Relaxed structures: P21/m Zn3Mo2O9(001) on R3m InSe(0001)

1 cell of Zn3Mo2O9(001) on 4 of InSe(0001), with [010] along [10-10]; the film is strained by +4.2% and −1.8% in the plane and −0.8% along its normal. The learned potential PET-MAD placed the film on the substrate, for up to three pairs of terminations. DFT then relaxed up to 6 Å on each side of the interface, with the rest of the substrate held and the rest of the film rigid, and the same atoms of each slab alone.

The interface (24 In, 12 Mo, 54 O, 24 Se and 18 Zn atoms), relaxed in r2SCAN+rVV10:
132
Lattice="0 6.9663 0 -8.044 0 0 0 0 60.48" pbc="T T F"
Se -8.039 0.006 7.528
Se -4.017 0.006 7.528
Se -6.028 3.489 7.528
Se -2.006 3.489 7.528
In -8.039 2.328 8.801
In -4.017 2.328 8.801
In -6.028 5.812 8.801
In -2.006 5.812 8.801
In -4.022 2.322 11.597
In 0 2.322 11.597
In -6.033 5.805 11.597
In -2.011 5.805 11.597
Se -4.022 0 12.867
Se 0 0 12.867
Se -6.033 3.483 12.867
Se -2.011 3.483 12.867
Se -4.022 2.322 15.971
Se 0 2.322 15.971
Se -6.033 5.805 15.971
Se -2.011 5.805 15.971
In -6.033 1.161 17.241
In -2.011 1.161 17.241
In -4.022 4.644 17.241
In 0 4.644 17.241
In -6.033 1.161 20.029
In -2.011 1.161 20.029
In -4.022 4.644 20.029
In 0 4.644 20.029
Se -4.022 2.322 21.3
Se 0 2.322 21.3
Se -6.033 5.805 21.3
Se -2.011 5.805 21.3
Se -6.033 1.161 24.404
Se -2.011 1.161 24.404
Se -4.022 4.644 24.404
Se 0 4.644 24.404
In -4.019 0.008 25.66
In -0.004 0 25.691
In -6.041 3.484 25.668
In -2.002 3.478 25.67
In -3.999 0.021 28.431
In -6.048 3.455 28.449
In -0.013 0 28.504
In -1.997 3.423 28.455
Se -4.01 4.636 29.603
Se -6.014 1.146 29.716
Se -0.009 4.621 29.738
Se -2.027 1.145 29.789
O -5.687 4.613 32.3
O -7.892 2.616 32.402
O -3.242 3.095 32.442
O -3.252 6.151 32.434
O -7.887 6.624 32.397
Zn -7.611 4.62 32.559
Zn -3.54 1.14 32.813
Mo -4.048 4.622 32.936
O -5.479 1.142 33.017
Mo -7.24 1.137 33.155
O -7.933 4.622 34.475
O -2.747 1.122 34.583
O -4.177 4.628 34.681
O -7.615 1.133 34.87
Mo -0.089 4.62 36.212
Mo -3.099 1.134 36.3
Zn -3.77 4.615 36.606
O -1.811 4.619 36.563
O -4.085 2.551 36.721
O -4.074 6.682 36.747
Zn -7.65 1.137 36.839
O -7.319 3.199 36.905
O -7.32 6.039 36.91
O -1.559 1.153 37.152
Zn -5.599 2.87 38.345
O -4.811 4.606 38.299
Zn -5.6 6.355 38.339
O -6.393 1.134 38.384
O -1.598 4.59 39.533
O -3.85 2.53 39.765
Zn -3.549 4.609 39.826
O -3.882 6.678 39.787
O -7.138 3.21 39.942
O -7.136 6.039 39.943
Zn -7.438 1.133 40.07
O -1.355 1.142 40.267
Mo -0.062 4.619 40.403
Mo -3.1 1.125 40.538
O -3.756 4.608 41.769
O -6.757 1.126 41.91
O -0.386 4.61 42.13
O -3.393 1.133 42.269
Mo -4.044 4.615 43.5
Mo -7.081 1.117 43.636
O -5.788 4.593 43.774
Zn -7.75 4.605 43.972
O -0.003 2.526 44.1
O -0.012 6.664 44.097
Zn -3.594 1.131 44.212
O -3.263 6.03 44.249
O -3.294 3.211 44.273
O -5.546 1.153 44.508
O -2.336 1.134 45.74
Zn -1.542 2.87 45.701
O -0.754 4.606 45.655
Zn -1.543 6.355 45.695
O -5.585 4.59 46.889
O -7.837 2.53 47.121
O -7.87 6.678 47.143
Zn -7.536 4.609 47.182
O -3.081 3.21 47.298
O -3.079 6.039 47.298
Zn -3.381 1.133 47.426
O -5.343 1.142 47.623
Mo -4.05 4.619 47.759
Mo -7.088 1.125 47.894
O -7.768 4.596 49.124
O -2.601 1.141 49.231
O -4.378 4.621 49.479
O -7.374 1.143 49.619
Mo -0.016 4.615 50.849
Mo -2.927 1.135 50.954
O -1.747 4.625 51.149
Zn -3.686 4.618 51.342
O -3.886 2.554 51.419
O -3.891 6.683 51.411
Zn -7.54 1.136 51.594
O -7.317 3.205 51.624
O -7.305 6.033 51.598
O -1.42 1.133 51.851
Zn -5.527 2.877 52.783
Zn -5.525 6.361 52.779
O -6.14 1.135 52.944
O -4.898 4.619 52.87

The strained slab of P21/m Zn3Mo2O9(001) alone (12 Mo, 54 O and 18 Zn atoms), relaxed in r2SCAN+rVV10:
84
Lattice="0 6.9663 0 -8.044 0 0 0 0 34.56" pbc="T T F"
O -5.688 4.612 6.898
O -7.916 2.637 7.143
O -3.276 3.091 7.148
O -3.277 6.136 7.137
O -7.915 6.591 7.141
Zn -7.556 4.614 7.364
Zn -3.58 1.129 7.535
O -5.515 1.131 7.595
Mo -4.085 4.615 7.624
Mo -7.26 1.131 7.843
O -2.757 1.116 9.289
O -7.882 4.616 9.253
O -4.278 4.622 9.371
O -7.532 1.129 9.582
Mo -3.099 1.129 11.011
Mo -0.114 4.615 10.975
Zn -3.811 4.611 11.284
O -1.851 4.615 11.252
O -4.091 2.543 11.427
Zn -7.648 1.132 11.549
O -4.08 6.68 11.454
O -7.359 3.193 11.677
O -7.36 6.037 11.68
O -1.558 1.148 11.863
O -4.81 4.601 13.01
O -6.392 1.129 13.095
Zn -5.598 2.865 13.056
Zn -5.599 6.35 13.05
O -1.597 4.585 14.244
O -3.849 2.525 14.476
Zn -3.548 4.604 14.537
O -3.881 6.673 14.498
O -7.137 3.205 14.653
O -7.135 6.034 14.654
Zn -7.437 1.128 14.781
O -1.354 1.137 14.978
Mo -0.061 4.614 15.114
Mo -3.099 1.119 15.249
O -3.755 4.603 16.48
O -6.756 1.121 16.621
O -0.386 4.605 16.841
O -3.392 1.127 16.98
Mo -4.043 4.61 18.211
Mo -7.08 1.112 18.347
O -5.787 4.588 18.485
Zn -7.749 4.6 18.683
O -0.002 2.521 18.811
O -0.011 6.659 18.808
Zn -3.593 1.125 18.923
O -3.293 3.206 18.984
O -3.262 6.025 18.96
O -5.545 1.148 19.219
Zn -1.541 2.865 20.412
O -0.753 4.601 20.366
Zn -1.542 6.35 20.406
O -2.336 1.129 20.451
O -5.585 4.585 21.6
O -7.836 2.525 21.832
Zn -7.535 4.604 21.893
O -7.869 6.673 21.854
O -3.08 3.205 22.009
O -3.078 6.034 22.009
Zn -3.381 1.128 22.137
O -5.342 1.137 22.334
Mo -4.049 4.614 22.47
Mo -7.087 1.119 22.605
O -7.767 4.591 23.835
O -2.6 1.136 23.942
O -4.377 4.616 24.19
O -7.373 1.139 24.33
Mo -0.015 4.61 25.561
Mo -2.926 1.13 25.665
O -1.747 4.62 25.86
O -3.886 2.549 26.13
Zn -3.685 4.613 26.053
O -3.89 6.678 26.122
Zn -7.539 1.131 26.305
O -7.316 3.2 26.335
O -7.304 6.028 26.309
O -1.419 1.128 26.562
Zn -5.526 2.872 27.494
Zn -5.524 6.356 27.491
O -4.897 4.614 27.581
O -6.139 1.13 27.655

The interface (24 In, 12 Mo, 54 O, 24 Se and 18 Zn atoms), relaxed in r2SCAN+rVV10:
132
Lattice="0 6.9663 0 -8.044 0 0 0 0 60.48" pbc="T T F"
Se -8.039 0.006 7.58
Se -4.017 0.006 7.58
Se -6.028 3.489 7.58
Se -2.006 3.489 7.58
In -8.039 2.328 8.854
In -4.017 2.328 8.854
In -6.028 5.812 8.854
In -2.006 5.812 8.854
In -4.022 2.322 11.649
In 0 2.322 11.649
In -6.033 5.805 11.649
In -2.011 5.805 11.649
Se -4.022 0 12.92
Se 0 0 12.92
Se -6.033 3.483 12.92
Se -2.011 3.483 12.92
Se -4.022 2.322 16.024
Se 0 2.322 16.024
Se -6.033 5.805 16.024
Se -2.011 5.805 16.024
In -6.033 1.161 17.293
In -2.011 1.161 17.293
In -4.022 4.644 17.293
In 0 4.644 17.293
In -6.033 1.161 20.081
In -2.011 1.161 20.081
In -4.022 4.644 20.081
In 0 4.644 20.081
Se -4.022 2.322 21.352
Se 0 2.322 21.352
Se -6.033 5.805 21.352
Se -2.011 5.805 21.352
Se -6.033 1.161 24.456
Se -2.011 1.161 24.456
Se -4.022 4.644 24.456
Se 0 4.644 24.456
In -4.027 0.004 25.73
In -6.039 3.482 25.719
In -2.007 3.489 25.733
In -8.037 6.965 25.714
In -4.056 0.015 28.519
In -6.103 3.438 28.505
In -1.987 3.508 28.525
In -7.963 6.92 28.496
Se -1.968 1.138 29.676
Se -4.066 4.626 29.703
Se -6.03 1.16 29.843
Se 0 4.646 29.832
O -2.29 3.374 32.14
O -3.605 6.852 32.212
Zn -2.903 1.615 32.305
Zn -2.962 5.104 32.314
O -7.03 3.367 33.194
O -1.153 1.304 33.471
Zn -0.907 3.381 33.492
O -1.17 5.448 33.485
O -4.551 1.962 33.654
O -4.563 4.783 33.68
Zn -4.785 6.86 33.746
O -6.717 6.851 33.938
Mo -5.532 3.364 34.118
Mo -0.406 6.858 34.24
O -1.074 3.366 35.464
O -4.096 6.854 35.604
O -5.866 3.349 35.84
O -0.711 6.872 35.962
Mo -1.383 3.38 37.189
Mo -4.42 6.849 37.325
O -3.128 3.358 37.463
Zn -5.089 3.371 37.661
O -5.386 1.291 37.789
O -5.395 5.43 37.785
O -0.602 4.795 37.938
Zn -0.934 6.862 37.9
O -0.633 1.977 37.962
O -2.885 6.885 38.197
O -6.137 3.372 39.343
Zn -6.925 1.635 39.39
Zn -6.927 5.121 39.383
O -7.72 6.866 39.429
O -2.925 3.356 40.577
O -5.176 1.296 40.81
O -5.209 5.444 40.831
Zn -4.875 3.375 40.871
O -0.42 1.976 40.986
O -0.418 4.805 40.987
Zn -0.721 6.865 41.114
O -2.682 6.873 41.311
Mo -1.389 3.385 41.448
Mo -4.427 6.856 41.583
O -5.082 3.374 42.813
O -0.04 6.858 42.955
O -1.713 3.375 43.175
O -4.719 6.864 43.314
Mo -5.37 3.38 44.545
Mo -0.364 6.849 44.681
O -7.115 3.358 44.819
Zn -1.032 3.371 45.017
O -1.329 1.291 45.145
O -1.338 5.43 45.141
O -4.62 1.977 45.318
O -4.59 4.795 45.294
Zn -4.921 6.862 45.256
O -6.873 6.885 45.553
Zn -2.869 1.635 46.746
O -2.081 3.372 46.699
Zn -2.87 5.121 46.739
O -3.663 6.866 46.785
O -6.912 3.356 47.933
O -1.099 1.315 48.114
O -1.098 5.434 48.103
Zn -0.824 3.375 48.252
O -4.397 4.791 48.342
O -4.382 1.958 48.372
Zn -4.654 6.859 48.515
O -6.615 6.857 48.551
Mo -5.37 3.373 48.786
Mo -0.31 6.855 48.815
O -0.955 3.378 50.222
O -4.176 6.844 50.423
O -5.716 3.391 50.506
O -0.593 6.849 50.535
Mo -1.205 3.376 51.964
O -2.947 3.377 52.238
Mo -4.379 6.855 52.169
Zn -4.885 3.375 52.254
Zn -0.91 6.86 52.425
O -5.185 1.417 52.637
O -0.546 1.866 52.654
O -0.547 4.885 52.657
O -5.183 5.331 52.654
O -2.777 6.863 52.898

The strained slab of P21/m Zn3Mo2O9(001) alone (12 Mo, 54 O and 18 Zn atoms), relaxed in r2SCAN+rVV10:
84
Lattice="0 6.9663 0 -8.044 0 0 0 0 34.56" pbc="T T F"
O -2.307 3.371 6.885
O -3.559 6.852 6.957
Zn -2.919 1.627 7.076
Zn -2.919 5.113 7.079
O -7.033 3.373 7.984
O -1.143 1.301 8.23
Zn -0.916 3.37 8.244
O -1.151 5.439 8.252
O -4.558 1.954 8.413
O -4.555 4.783 8.425
Zn -4.761 6.852 8.493
O -6.701 6.851 8.702
Mo -5.525 3.368 8.881
Mo -0.389 6.857 8.999
O -1.064 3.361 10.223
O -4.083 6.849 10.362
O -5.844 3.357 10.604
O -0.696 6.874 10.72
Mo -1.364 3.378 11.949
Mo -4.402 6.847 12.085
O -3.109 3.356 12.223
Zn -5.071 3.369 12.42
O -5.367 1.289 12.549
O -5.376 5.428 12.545
O -0.615 1.975 12.722
O -0.584 4.793 12.697
Zn -0.915 6.86 12.66
O -2.867 6.883 12.957
Zn -6.907 1.633 14.149
O -6.119 3.37 14.103
Zn -6.908 5.119 14.143
O -7.701 6.864 14.188
O -2.906 3.353 15.337
O -5.158 1.293 15.569
Zn -4.857 3.373 15.63
O -5.19 5.442 15.591
O -0.402 1.974 15.746
O -0.4 4.803 15.747
Zn -0.702 6.862 15.874
O -2.663 6.871 16.071
Mo -1.37 3.383 16.208
Mo -4.409 6.854 16.343
O -5.064 3.371 17.573
O -0.021 6.856 17.714
O -1.695 3.373 17.935
O -4.701 6.862 18.073
Mo -5.352 3.378 19.305
Mo -0.345 6.847 19.441
O -7.096 3.356 19.578
Zn -1.014 3.369 19.776
O -1.311 1.289 19.905
O -1.32 5.428 19.901
Zn -4.902 6.86 20.016
O -4.602 1.975 20.078
O -4.571 4.793 20.053
O -6.854 6.883 20.313
Zn -2.85 1.633 21.505
O -2.062 3.37 21.459
Zn -2.852 5.119 21.499
O -3.645 6.864 21.544
O -6.894 3.353 22.693
O -1.081 1.313 22.874
O -1.079 5.431 22.863
Zn -0.805 3.373 23.012
O -4.363 1.956 23.131
O -4.378 4.789 23.101
O -6.597 6.855 23.311
Zn -4.636 6.856 23.275
Mo -5.352 3.371 23.546
Mo -0.291 6.853 23.575
O -0.936 3.376 24.982
O -4.157 6.842 25.182
O -5.697 3.389 25.266
O -0.574 6.846 25.295
Mo -1.186 3.374 26.724
Mo -4.361 6.853 26.929
Zn -4.866 3.373 27.014
O -2.928 3.375 26.998
Zn -0.892 6.857 27.185
O -5.167 1.415 27.397
O -0.527 1.863 27.414
O -0.528 4.883 27.417
O -5.164 5.329 27.413
O -2.759 6.861 27.658

The interface (24 In, 12 Mo, 54 O, 24 Se and 18 Zn atoms), relaxed in r2SCAN+rVV10:
132
Lattice="0 6.9663 0 -8.044 0 0 0 0 60.48" pbc="T T F"
Se -8.039 0.006 6.741
Se -4.017 0.006 6.741
Se -6.028 3.489 6.741
Se -2.006 3.489 6.741
In -8.039 2.328 8.014
In -4.017 2.328 8.014
In -6.028 5.812 8.014
In -2.006 5.812 8.014
In -4.022 2.322 10.809
In 0 2.322 10.809
In -6.033 5.805 10.809
In -2.011 5.805 10.809
Se -4.022 0 12.08
Se 0 0 12.08
Se -6.033 3.483 12.08
Se -2.011 3.483 12.08
Se -4.022 2.322 15.184
Se 0 2.322 15.184
Se -6.033 5.805 15.184
Se -2.011 5.805 15.184
In -6.033 1.161 16.454
In -2.011 1.161 16.454
In -4.022 4.644 16.454
In 0 4.644 16.454
In -6.033 1.161 19.242
In -2.011 1.161 19.242
In -4.022 4.644 19.242
In 0 4.644 19.242
Se -4.022 2.322 20.512
Se 0 2.322 20.512
Se -6.033 5.805 20.512
Se -2.011 5.805 20.512
Se -6.033 1.161 23.616
Se -2.011 1.161 23.616
Se -4.022 4.644 23.616
Se 0 4.644 23.616
In -8.042 0.003 24.869
In -4.021 0 24.903
In -6.034 3.482 24.896
In -2.012 3.486 24.869
In -8.029 0.013 27.642
In -2.017 3.493 27.643
In -6.048 3.472 27.696
In -4.006 6.959 27.71
Se -1.974 1.185 28.923
Se -4.023 4.614 28.946
Se -0.026 4.67 28.921
Se -6.034 1.142 28.955
O -3.646 6.844 31.243
O -6.588 3.336 31.408
Mo -3.972 6.832 32.896
Mo -7.083 3.346 33.019
O -5.739 6.829 33.086
O -0.013 1.847 33.373
O -0.015 4.848 33.357
Zn -7.565 6.83 33.531
O -3.24 1.372 33.615
O -3.233 5.322 33.605
Zn -3.699 3.345 33.911
O -5.597 3.354 34.01
Zn -1.474 1.605 35.023
Zn -1.493 5.098 34.995
O -0.691 6.828 35.093
O -2.229 3.349 35.195
O -5.49 6.845 36.301
O -7.748 1.932 36.539
O -7.727 4.758 36.533
Zn -7.45 6.826 36.605
O -2.978 1.28 36.705
O -2.995 5.418 36.696
Zn -3.278 3.351 36.872
O -5.234 3.331 37.057
Mo -3.948 6.837 37.168
Mo -6.986 3.342 37.303
O -7.642 6.825 38.533
O -2.599 3.344 38.675
O -4.272 6.827 38.895
O -7.278 3.35 39.034
Mo -7.929 6.832 40.265
Mo -2.923 3.335 40.401
O -1.63 6.81 40.539
Zn -3.592 6.823 40.737
O -3.897 1.915 40.861
O -3.888 4.743 40.865
O -7.149 1.281 41.014
Zn -7.48 3.348 40.976
O -7.18 5.429 41.038
O -1.388 3.371 41.273
O -4.64 6.824 42.419
Zn -5.429 1.607 42.46
O -6.222 3.352 42.505
Zn -5.428 5.088 42.466
O -1.427 6.808 43.653
O -3.711 1.929 43.907
O -3.679 4.747 43.886
Zn -3.378 6.827 43.947
O -6.965 1.29 44.063
O -6.967 5.428 44.062
Zn -7.267 3.35 44.19
O -1.184 3.359 44.387
Mo -7.935 6.837 44.524
Mo -2.929 3.342 44.659
O -3.585 6.825 45.889
O -6.586 3.344 46.031
O -0.215 6.827 46.251
O -3.222 3.35 46.39
Mo -3.873 6.832 47.621
Mo -6.91 3.335 47.757
O -5.617 6.81 47.895
Zn -7.585 6.816 48.066
O -7.863 1.917 48.223
O -7.864 4.751 48.231
Zn -3.406 3.355 48.315
O -3.127 1.281 48.386
O -3.118 5.425 48.386
O -5.363 3.338 48.616
O -0.587 6.825 49.742
O -2.144 3.344 49.835
Zn -1.356 1.601 49.928
Zn -1.335 5.077 49.948
Zn -7.197 6.833 51.065
O -5.309 6.827 51.109
O -7.662 1.839 51.339
O -7.663 4.856 51.346
Zn -3.356 3.345 51.365
O -2.814 1.371 51.551
O -2.812 5.319 51.556
O -5.161 3.342 51.889
Mo -3.747 6.828 51.974
Mo -6.936 3.344 52.068
O -4.07 6.833 53.623
O -7.302 3.346 53.709

The strained slab of P21/m Zn3Mo2O9(001) alone (12 Mo, 54 O and 18 Zn atoms), relaxed in r2SCAN+rVV10:
84
Lattice="0 6.9663 0 -8.044 0 0 0 0 35.84" pbc="T T F"
O -3.578 6.834 6.677
O -6.782 3.343 6.758
Mo -3.936 6.829 8.321
Mo -7.116 3.345 8.406
O -5.71 6.829 8.495
O -0.011 1.843 8.831
O -0.011 4.849 8.826
O -3.205 5.326 9.047
Zn -7.516 6.83 9.017
O -3.206 1.363 9.053
O -5.561 3.346 9.284
Zn -3.674 3.345 9.341
Zn -1.477 5.093 10.447
Zn -1.474 1.6 10.46
O -0.677 6.828 10.549
O -2.229 3.347 10.644
O -5.492 6.839 11.753
O -7.747 1.931 11.994
O -7.734 4.753 11.987
O -2.993 5.42 12.149
Zn -7.45 6.825 12.066
O -2.983 1.28 12.154
Zn -3.275 3.351 12.322
O -5.238 3.336 12.483
Mo -3.949 6.836 12.622
Mo -6.987 3.341 12.757
O -7.643 6.825 13.987
O -2.6 3.343 14.129
O -4.273 6.826 14.349
O -7.279 3.349 14.488
Mo -7.931 6.832 15.719
Mo -2.924 3.334 15.855
O -1.631 6.809 15.993
Zn -3.592 6.822 16.191
O -3.898 1.914 16.315
O -3.889 4.742 16.319
Zn -7.481 3.347 16.43
O -7.15 1.28 16.467
O -7.181 5.428 16.492
O -1.389 3.37 16.727
Zn -5.43 1.606 17.913
Zn -5.429 5.087 17.919
O -4.641 6.823 17.873
O -6.223 3.351 17.959
O -1.428 6.807 19.107
O -3.68 4.747 19.34
O -3.712 1.929 19.361
Zn -3.379 6.826 19.401
O -6.966 1.29 19.517
O -6.968 5.427 19.516
Zn -7.268 3.349 19.644
O -1.185 3.358 19.841
Mo -7.936 6.836 19.978
Mo -2.931 3.341 20.113
O -3.586 6.825 21.343
O -6.587 3.343 21.484
O -0.216 6.826 21.705
O -3.223 3.349 21.843
Mo -3.874 6.832 23.075
Mo -6.911 3.334 23.211
O -5.619 6.809 23.349
Zn -7.586 6.816 23.52
O -7.864 1.916 23.677
O -7.865 4.75 23.685
O -3.128 1.28 23.84
Zn -3.407 3.354 23.769
O -3.119 5.424 23.84
O -5.364 3.337 24.07
O -0.588 6.824 25.196
O -2.145 3.343 25.289
Zn -1.357 1.6 25.382
Zn -1.336 5.076 25.402
Zn -7.198 6.832 26.519
O -5.31 6.826 26.562
O -7.663 1.838 26.793
Zn -3.357 3.344 26.819
O -7.664 4.855 26.8
O -2.815 1.37 27.005
O -2.813 5.318 27.009
O -5.162 3.341 27.343
Mo -3.748 6.827 27.428
Mo -6.937 3.344 27.522
O -4.071 6.832 29.077
O -7.303 3.345 29.163
